Relaxed point defects in Si30C28BN (P3)

Each is one defect in a periodic cell, named by the atoms that it adds and removes. Nearby atoms may have rearranged, and its site needn't be the most stable one. Unless it was free, the lattice is the bulk crystal's, which may come from another functional.

C in place of one N atom (B7C197N6Si210, charge -1), relaxed in r2SCAN:
420
Lattice="-10.6745 -9.2444 0 -13.3432 4.6222 0 0 0 -25.2156" pbc="T T T"
N -13.342 -7.705 -23.327
B -16.004 -6.165 -23.332
B -10.686 -6.149 -23.328
C -18.659 -4.627 -23.327
C -13.35 -4.616 -23.327
C -8.01 -4.601 -23.327
C -21.348 -3.08 -23.325
N -16.009 -3.079 -23.324
N -10.675 -3.08 -23.324
N -5.338 -3.079 -23.327
B -18.663 -1.535 -23.328
B -13.343 -1.539 -23.33
B -8.006 -1.531 -23.332
B -2.674 -1.544 -23.332
C -16.003 0.005 -23.327
C -10.674 -0.009 -23.327
C -5.336 0.001 -23.329
C -0.013 -0.013 -23.327
N -13.342 1.54 -23.324
N -8.003 1.542 -23.327
B -10.678 3.066 -23.328
Si -11.556 -7.724 -22.683
Si -14.209 -6.157 -22.681
Si -8.866 -6.169 -22.686
Si -19.553 -6.144 -22.683
Si -22.245 -4.592 -22.685
Si -16.913 -4.612 -22.681
Si -11.586 -4.607 -22.679
Si -6.248 -4.614 -22.683
Si -19.589 -3.101 -22.686
Si -14.239 -3.099 -22.678
Si -8.894 -3.096 -22.681
Si -16.878 -1.525 -22.679
Si -11.543 -1.536 -22.679
Si -6.207 -1.532 -22.681
Si -14.244 0.018 -22.678
Si -8.909 0.021 -22.68
Si -3.571 0.015 -22.681
Si -16.908 1.52 -22.68
Si -11.562 1.515 -22.679
Si -6.229 1.522 -22.681
Si -14.218 3.091 -22.681
C -11.582 -7.723 -20.783
C -19.54 -6.167 -20.783
C -14.201 -6.171 -20.784
C -8.873 -6.162 -20.77
C -22.246 -4.602 -20.77
C -16.903 -4.592 -20.782
C -11.571 -4.59 -20.781
C -6.234 -4.592 -20.782
C -19.58 -3.096 -20.77
C -14.255 -3.098 -20.781
C -8.917 -3.096 -20.782
C -3.581 -3.1 -20.783
C -16.87 -1.546 -20.781
C -11.535 -1.549 -20.782
C -6.198 -1.548 -20.784
C -14.235 0.032 -20.781
C -8.9 0.034 -20.783
C -3.562 0.031 -20.784
C -11.584 1.52 -20.781
C -6.247 1.524 -20.785
C -14.205 3.073 -20.783
Si -16.009 -6.16 -20.195
Si -10.669 -6.16 -20.194
Si -24.011 -4.623 -20.154
Si -18.679 -4.615 -20.154
Si -13.342 -4.62 -20.155
Si -8.009 -4.624 -20.154
Si -18.68 -1.543 -20.193
Si -13.342 -1.539 -20.194
Si -8.006 -1.538 -20.195
Si -2.667 -1.54 -20.195
Si -16.009 0.002 -20.155
Si -10.673 0.002 -20.155
Si -5.336 0.002 -20.156
Si -10.676 3.086 -20.194
Si -13.337 -7.703 -20.139
Si -21.348 -3.08 -20.148
Si -16.013 -3.079 -20.137
Si -10.673 -3.081 -20.137
Si -5.339 -3.083 -20.139
Si -13.34 1.544 -20.137
Si -8.005 1.547 -20.139
C -13.344 -7.702 -18.257
C -16.011 -6.162 -18.288
C -10.678 -6.162 -18.284
C -18.677 -4.623 -18.263
C -13.344 -4.621 -18.265
C -8.004 -4.618 -18.263
C -21.348 -3.08 -18.257
C -16.012 -3.079 -18.255
C -10.674 -3.081 -18.255
C -5.336 -3.079 -18.257
C -18.678 -1.535 -18.284
C -13.342 -1.539 -18.287
C -8.004 -1.539 -18.288
C -2.669 -1.538 -18.288
C -16.01 0.004 -18.265
C -10.672 0 -18.265
C -5.336 0.002 -18.267
C -0.002 0.001 -18.263
C -13.341 1.543 -18.255
C -8.004 1.542 -18.257
C -10.671 3.079 -18.284
Si -15.124 -7.701 -17.646
Si -9.785 -7.701 -17.648
Si -17.787 -6.161 -17.645
Si -12.451 -6.161 -17.645
Si -7.113 -6.162 -17.648
Si -20.46 -4.623 -17.648
Si -15.124 -4.624 -17.646
Si -9.784 -4.627 -17.648
Si -17.795 -3.077 -17.647
Si -12.455 -3.079 -17.647
Si -7.117 -3.078 -17.645
Si -15.119 -1.538 -17.647
Si -9.78 -1.54 -17.646
Si -4.444 -1.538 -17.646
Si -17.791 0 -17.645
Si -12.452 -0.001 -17.647
Si -7.116 -0.002 -17.646
Si -1.779 -0.001 -17.645
Si -15.123 1.546 -17.646
Si -9.785 1.544 -17.645
Si -12.448 3.086 -17.647
C -15.124 -7.702 -15.754
C -9.787 -7.702 -15.755
C -17.788 -6.163 -15.753
C -12.453 -6.162 -15.753
C -7.114 -6.161 -15.754
C -20.459 -4.624 -15.755
C -15.123 -4.623 -15.755
C -9.785 -4.623 -15.755
C -17.792 -3.079 -15.755
C -12.455 -3.079 -15.755
C -7.116 -3.078 -15.753
C -15.12 -1.538 -15.755
C -9.782 -1.541 -15.754
C -4.445 -1.539 -15.754
C -17.79 0.001 -15.753
C -12.453 -0.001 -15.755
C -7.116 -0.001 -15.754
C -1.78 -0.001 -15.753
C -15.122 1.544 -15.755
C -9.785 1.541 -15.753
C -12.451 3.083 -15.755
Si -11.564 -7.703 -15.126
Si -14.233 -6.162 -15.125
Si -8.895 -6.163 -15.127
Si -22.238 -4.621 -15.127
Si -16.902 -4.621 -15.126
Si -11.564 -4.622 -15.127
Si -6.227 -4.622 -15.126
Si -19.57 -3.081 -15.127
Si -14.233 -3.081 -15.126
Si -8.895 -3.083 -15.126
Si -3.557 -3.08 -15.126
Si -16.901 -1.54 -15.126
Si -11.563 -1.541 -15.126
Si -6.226 -1.54 -15.125
Si -14.232 0.001 -15.126
Si -8.895 0 -15.125
Si -3.558 0.001 -15.125
Si -11.564 1.541 -15.126
Si -6.227 1.54 -15.125
Si -14.231 3.083 -15.126
Si -8.895 3.082 -15.126
C -11.565 -7.704 -13.23
C -14.233 -6.163 -13.229
C -8.895 -6.164 -13.231
C -22.239 -4.622 -13.231
C -16.902 -4.622 -13.23
C -11.565 -4.622 -13.231
C -6.227 -4.622 -13.23
C -19.57 -3.082 -13.231
C -14.233 -3.082 -13.23
C -8.896 -3.082 -13.23
C -3.558 -3.082 -13.23
C -16.901 -1.541 -13.23
C -11.564 -1.542 -13.23
C -6.226 -1.541 -13.229
C -14.233 0 -13.23
C -8.896 -0.001 -13.229
C -3.558 0 -13.229
C -11.564 1.54 -13.23
C -6.227 1.54 -13.229
C -14.232 3.081 -13.23
C -8.895 3.081 -13.23
Si -9.785 -7.704 -12.608
Si -17.791 -6.163 -12.607
Si -12.454 -6.163 -12.607
Si -7.117 -6.163 -12.608
Si -20.46 -4.622 -12.608
Si -15.123 -4.622 -12.607
Si -9.785 -4.623 -12.608
Si -17.792 -3.081 -12.608
Si -12.454 -3.082 -12.608
Si -7.116 -3.082 -12.607
Si -15.122 -1.541 -12.607
Si -9.785 -1.542 -12.607
Si -4.448 -1.541 -12.607
Si -17.791 0 -12.607
Si -12.453 0 -12.607
Si -7.117 0 -12.607
Si -1.779 0 -12.607
Si -15.122 1.541 -12.607
Si -9.785 1.541 -12.607
Si -4.448 1.541 -12.607
Si -12.453 3.082 -12.608
C -9.785 -7.704 -10.719
C -17.79 -6.163 -10.719
C -12.453 -6.163 -10.719
C -7.116 -6.163 -10.719
C -20.459 -4.622 -10.719
C -15.122 -4.622 -10.719
C -9.785 -4.622 -10.72
C -17.79 -3.081 -10.72
C -12.453 -3.081 -10.719
C -7.116 -3.081 -10.718
C -15.122 -1.541 -10.719
C -9.785 -1.54 -10.718
C -4.447 -1.541 -10.718
C -17.79 0 -10.719
C -12.453 0 -10.719
C -7.116 0 -10.718
C -1.779 0 -10.718
C -15.122 1.541 -10.718
C -9.785 1.541 -10.719
C -4.447 1.541 -10.718
C -12.453 3.081 -10.72
Si -13.342 -7.703 -10.087
Si -16.012 -6.162 -10.087
Si -10.674 -6.163 -10.088
Si -18.68 -4.621 -10.088
Si -13.343 -4.622 -10.087
Si -8.006 -4.622 -10.088
Si -21.349 -3.081 -10.088
Si -16.012 -3.081 -10.088
Si -10.674 -3.081 -10.088
Si -5.337 -3.082 -10.087
Si -18.68 -1.541 -10.087
Si -13.343 -1.541 -10.087
Si -8.006 -1.541 -10.087
Si -2.668 -1.54 -10.087
Si -16.011 0 -10.087
Si -10.674 0.001 -10.087
Si -5.337 0 -10.087
Si 0.001 0 -10.087
Si -13.343 1.541 -10.088
Si -8.006 1.541 -10.087
Si -10.674 3.082 -10.087
C -13.342 -7.702 -8.195
C -16.01 -6.162 -8.193
C -10.674 -6.161 -8.194
C -18.679 -4.621 -8.195
C -13.342 -4.62 -8.194
C -8.005 -4.62 -8.195
C -21.348 -3.08 -8.195
C -16.01 -3.08 -8.195
C -10.674 -3.079 -8.195
C -5.337 -3.08 -8.194
C -18.679 -1.54 -8.194
C -13.342 -1.539 -8.193
C -8.005 -1.539 -8.193
C -2.668 -1.54 -8.193
C -16.011 0.001 -8.194
C -10.674 0.001 -8.194
C -5.337 0.001 -8.194
C 0.001 0.001 -8.195
C -13.343 1.541 -8.195
C -8.005 1.542 -8.195
C -10.674 3.083 -8.194
Si -9.784 -7.703 -7.57
Si -17.79 -6.162 -7.57
Si -12.453 -6.162 -7.57
Si -7.116 -6.162 -7.57
Si -20.458 -4.621 -7.57
Si -15.121 -4.621 -7.569
Si -9.785 -4.62 -7.57
Si -17.789 -3.081 -7.57
Si -12.453 -3.081 -7.569
Si -7.116 -3.08 -7.57
Si -15.122 -1.54 -7.569
Si -9.785 -1.54 -7.569
Si -4.448 -1.54 -7.569
Si -17.79 0.001 -7.57
Si -12.453 0.001 -7.569
Si -7.116 0.002 -7.569
Si -1.778 0.001 -7.57
Si -15.121 1.541 -7.569
Si -9.784 1.542 -7.57
Si -4.446 1.541 -7.569
Si -12.453 3.082 -7.57
C -9.784 -7.704 -5.685
C -17.79 -6.162 -5.685
C -12.455 -6.162 -5.685
C -7.117 -6.162 -5.685
C -20.458 -4.621 -5.685
C -15.121 -4.62 -5.683
C -9.785 -4.619 -5.685
C -17.788 -3.082 -5.685
C -12.452 -3.081 -5.683
C -7.116 -3.08 -5.685
C -15.123 -1.54 -5.683
C -9.786 -1.54 -5.683
C -4.449 -1.54 -5.683
C -17.79 0.002 -5.685
C -12.453 0.002 -5.683
C -7.116 0.002 -5.683
C -1.779 0 -5.685
C -15.121 1.541 -5.683
C -9.784 1.54 -5.685
C -4.446 1.54 -5.683
C -12.455 3.081 -5.685
Si -11.563 -7.702 -5.052
Si -8.898 -6.161 -5.051
Si -22.238 -4.624 -5.051
Si -6.226 -4.622 -5.052
Si -19.567 -3.079 -5.051
Si -8.896 3.082 -5.052
Si -14.234 -6.162 -5.05
Si -16.9 -4.623 -5.05
Si -11.563 -4.624 -5.05
Si -14.231 -3.08 -5.05
Si -8.894 -3.08 -5.05
Si -3.556 -3.08 -5.05
Si -16.903 -1.539 -5.05
Si -11.566 -1.539 -5.05
Si -6.229 -1.539 -5.049
Si -14.232 -0.002 -5.05
Si -8.895 -0.001 -5.05
Si -3.557 -0.002 -5.05
Si -11.562 1.543 -5.05
Si -6.225 1.543 -5.05
Si -14.234 3.082 -5.049
C -11.563 -7.702 -3.164
C -14.237 -6.162 -3.158
C -8.9 -6.162 -3.162
C -22.237 -4.627 -3.162
C -16.9 -4.626 -3.158
C -11.563 -4.628 -3.158
C -6.225 -4.624 -3.164
C -19.567 -3.079 -3.163
C -14.23 -3.079 -3.157
C -8.893 -3.079 -3.158
C -3.555 -3.079 -3.158
C -16.906 -1.54 -3.158
C -11.568 -1.54 -3.157
C -6.232 -1.539 -3.158
C -14.232 -0.005 -3.157
C -8.895 -0.005 -3.158
C -3.557 -0.006 -3.158
C -11.56 1.544 -3.158
C -6.223 1.544 -3.158
C -14.236 3.082 -3.158
C -8.898 3.081 -3.164
Si -9.781 -7.709 -2.532
Si -17.8 -6.165 -2.532
Si -12.461 -6.167 -2.532
Si -7.123 -6.163 -2.532
Si -20.457 -4.616 -2.532
Si -15.122 -4.614 -2.532
Si -9.782 -4.617 -2.53
Si -17.789 -3.087 -2.53
Si -12.447 -3.088 -2.532
Si -7.11 -3.088 -2.532
Si -15.132 -1.543 -2.532
Si -9.792 -1.544 -2.532
Si -4.456 -1.543 -2.533
Si -17.791 0.008 -2.532
Si -12.451 0.009 -2.532
Si -7.115 0.009 -2.533
Si -1.776 0.009 -2.532
Si -15.116 1.536 -2.532
Si -9.778 1.537 -2.532
Si -4.441 1.535 -2.533
Si -12.459 3.082 -2.53
C -9.778 -7.715 -0.661
C -7.13 -6.161 -0.662
C -20.451 -4.611 -0.661
C -17.806 -6.169 -0.646
C -12.473 -6.167 -0.646
C -15.118 -4.602 -0.646
C -9.78 -4.604 -0.645
C -17.777 -3.093 -0.645
C -12.44 -3.093 -0.646
C -7.102 -3.091 -0.646
C -15.139 -1.545 -0.645
C -9.803 -1.546 -0.646
C -4.466 -1.545 -0.647
C -17.784 0.02 -0.646
C -12.449 0.018 -0.646
C -7.111 0.019 -0.646
C -1.776 0.017 -0.646
C -15.107 1.528 -0.646
C -9.771 1.526 -0.646
C -4.434 1.528 -0.647
C -12.47 3.077 -0.645
Si -10.671 -9.238 -0.003
Si -13.341 -7.703 -0.024
Si -16.011 -6.162 -0.032
Si -10.672 -6.168 -0.028
Si -18.685 -4.621 -0.003
Si -13.343 -4.621 -0.005
Si -8.002 -4.626 -0.003
Si -21.348 -3.08 0.002
Si -16.014 -3.08 -0.021
Si -10.673 -3.084 -0.022
Si -5.337 -3.081 -0.024
Si -18.686 -1.539 -0.028
Si -13.343 -1.54 -0.03
Si -8.005 -1.539 -0.031
Si -2.668 -1.54 -0.032
Si -16.011 0.002 -0.005
Si -10.674 0.001 -0.005
Si -5.336 0.001 -0.007
Si -13.34 1.544 -0.022
Si -8.005 1.543 -0.024
Si -10.67 3.088 -0.028
